Relaxed structures: Im-3m Na(100) on C2/m TiO(20-1)

3 cells of Na(100) on 2 of TiO(20-1), with [001] along [010]; the film is strained by −0.1% and −1.3% in the plane and +1.3% along its normal. The learned potential PET-MAD placed the film on the substrate, for up to three pairs of terminations. DFT then relaxed up to 6 Å on each side of the interface, with the rest of the substrate held and the rest of the film rigid, and the same atoms of each slab alone.

The interface (Na18O30Ti30), relaxed in r2SCAN+rVV10:
78
Lattice="4.1283 0 0 0 12.5443 0 0 0 38.4" pbc="T T F"
O 4.12 1.949 7.707
O 2.057 4.112 7.689
O 2.055 8.221 7.707
O 4.121 10.384 7.689
Ti 2.053 2.026 8.036
Ti 2.052 6.131 8.018
Ti 4.117 8.298 8.036
Ti 4.116 12.403 8.018
Ti 4.121 4.067 8.096
Ti 2.057 10.34 8.096
Ti 0 2.046 9.939
Ti 4.124 6.106 9.89
Ti 2.064 8.319 9.939
Ti 2.06 12.378 9.89
O 2.064 1.974 10.033
O 4.118 4.082 10.028
O 2.059 6.196 10.029
O 0 8.246 10.033
O 2.054 10.354 10.028
O 4.123 12.468 10.029
O 0.001 6.154 12.022
O 2.065 12.426 12.022
Ti 2.058 1.984 12.074
Ti 0.001 4.036 12.054
O 2.063 4.091 12.143
Ti 2.066 6.209 12.088
Ti 4.122 8.256 12.074
Ti 2.065 10.308 12.054
O 4.127 10.364 12.143
Ti 0.002 12.481 12.088
Ti 4.126 1.886 13.953
Ti 2.062 8.155 13.961
O 2.062 2.113 14.113
O 4.127 4.018 14.112
O 2.063 6.195 14.13
O 4.126 8.383 14.12
O 2.063 10.286 14.114
O 4.127 12.466 14.122
Ti 2.062 4.222 14.256
Ti 4.127 10.491 14.254
O 4.127 2.016 16.089
O 2.063 8.292 16.1
Ti 2.063 2.128 16.191
Ti 4.127 4.141 16.163
Ti 2.063 6.164 16.219
O 4.127 6.257 16.184
Ti 4.127 8.404 16.204
Ti 2.062 10.412 16.166
Ti 4.127 12.434 16.202
O 2.063 12.529 16.16
Ti 2.063 4.035 18.059
Ti 4.127 10.344 18.071
Ti 2.063 0.078 18.175
O 4.127 4.25 18.239
Ti 4.126 6.38 18.216
O 2.063 2.045 18.259
O 4.126 8.338 18.273
O 2.063 10.538 18.258
O 4.127 12.454 18.32
O 2.062 6.162 18.358
Na 4.127 2.106 19.407
Na 2.062 8.467 19.439
Na 2.055 5.488 20.912
Na 4.093 11.666 21.746
Na 4.119 7.778 22.506
Na 4.116 3.154 22.716
Na 2.047 0.954 24.493
Na 2.047 9.752 24.562
Na 2.051 5.462 24.676
Na 4.112 3.303 26.71
Na 4.112 7.484 26.71
Na 4.112 11.666 26.71
Na 2.039 1.202 28.814
Na 2.039 5.383 28.814
Na 2.039 9.565 28.814
Na 4.104 3.296 30.948
Na 4.104 7.478 30.948
Na 4.104 11.659 30.948

The strained slab of Im-3m Na(100) alone (Na18), relaxed in r2SCAN+rVV10:
18
Lattice="4.1283 0 0 0 12.5443 0 0 0 24" pbc="T T F"
Na 2.056 1.133 6.577
Na 2.054 5.314 6.585
Na 2.055 9.488 6.594
Na 4.115 3.217 8.836
Na 4.118 7.396 8.847
Na 4.119 11.588 8.842
Na 2.052 1.132 11.006
Na 2.049 5.306 11.005
Na 2.051 9.492 11.001
Na 4.115 3.219 13.074
Na 4.115 7.401 13.074
Na 4.115 11.582 13.074
Na 2.042 1.118 15.178
Na 2.042 5.3 15.178
Na 2.042 9.481 15.178
Na 4.107 3.212 17.313
Na 4.107 7.394 17.313
Na 4.107 11.575 17.313

The interface (Na18O30Ti30), relaxed in r2SCAN+rVV10:
78
Lattice="4.1283 0 0 0 12.5443 0 0 0 38.4" pbc="T T F"
O 4.122 0.028 7.427
O 2.061 1.86 7.438
O 2.058 6.3 7.427
O 4.125 8.132 7.438
O 4.119 4.126 7.457
Ti 4.124 6.035 7.533
O 2.055 10.398 7.457
Ti 2.06 12.308 7.533
Ti 4.122 2.164 7.569
Ti 2.058 8.437 7.569
Ti 2.06 2.054 9.497
Ti 4.126 4.051 9.5
Ti 2.061 6.241 9.514
O 4.125 6.194 9.502
Ti 4.124 8.326 9.497
Ti 2.062 10.323 9.5
O 2.061 12.466 9.502
Ti 4.125 12.513 9.514
O 2.061 4.139 9.587
O 4.125 10.411 9.587
Ti 4.125 1.941 11.463
Ti 2.061 8.213 11.463
O 2.061 2.069 11.578
O 0 4.072 11.584
O 2.058 6.206 11.586
O 4.125 8.341 11.578
O 2.064 10.344 11.584
O 4.122 12.478 11.586
Ti 2.064 4.197 11.694
Ti 0 10.469 11.694
O 4.127 2.027 13.569
Ti 2.063 2.099 13.638
Ti 4.127 4.126 13.62
Ti 2.063 6.175 13.585
O 2.063 8.295 13.568
Ti 4.127 8.368 13.634
Ti 2.063 10.399 13.618
Ti 4.127 12.453 13.582
O 4.127 6.232 13.698
O 2.063 12.507 13.682
O 2.064 6.187 15.632
O 4.128 12.458 15.623
O 2.063 2.068 15.658
O 4.127 4.184 15.66
O 4.127 8.338 15.667
Ti 0 10.344 15.71
O 2.064 10.457 15.653
Ti 2.063 0.057 15.812
Ti 2.063 4.079 15.771
Ti 4.128 6.333 15.832
Ti 0 0.019 17.619
Ti 2.064 2.034 17.609
Ti 2.063 6.285 17.629
Ti 0 8.31 17.619
Ti 0.001 4.153 17.661
Ti 2.063 10.475 17.658
O 4.127 10.449 17.845
O 0 2.045 17.917
O 2.065 4.171 17.939
O 2.064 8.326 18.019
Na 2.07 4.253 20.416
Na 2.07 8.238 20.429
Na 2.072 12.464 20.549
Na 0.011 2.125 22.538
Na 0.009 6.203 22.569
Na 0.011 10.288 22.564
Na 2.077 12.47 24.716
Na 2.077 4.112 24.763
Na 2.077 8.265 24.763
Na 0.013 2.007 26.874
Na 0.013 6.188 26.874
Na 0.013 10.37 26.874
Na 2.069 4.087 28.978
Na 2.069 8.269 28.978
Na 2.069 12.45 28.978
Na 0.006 2 31.113
Na 0.006 6.182 31.113
Na 0.006 10.363 31.113
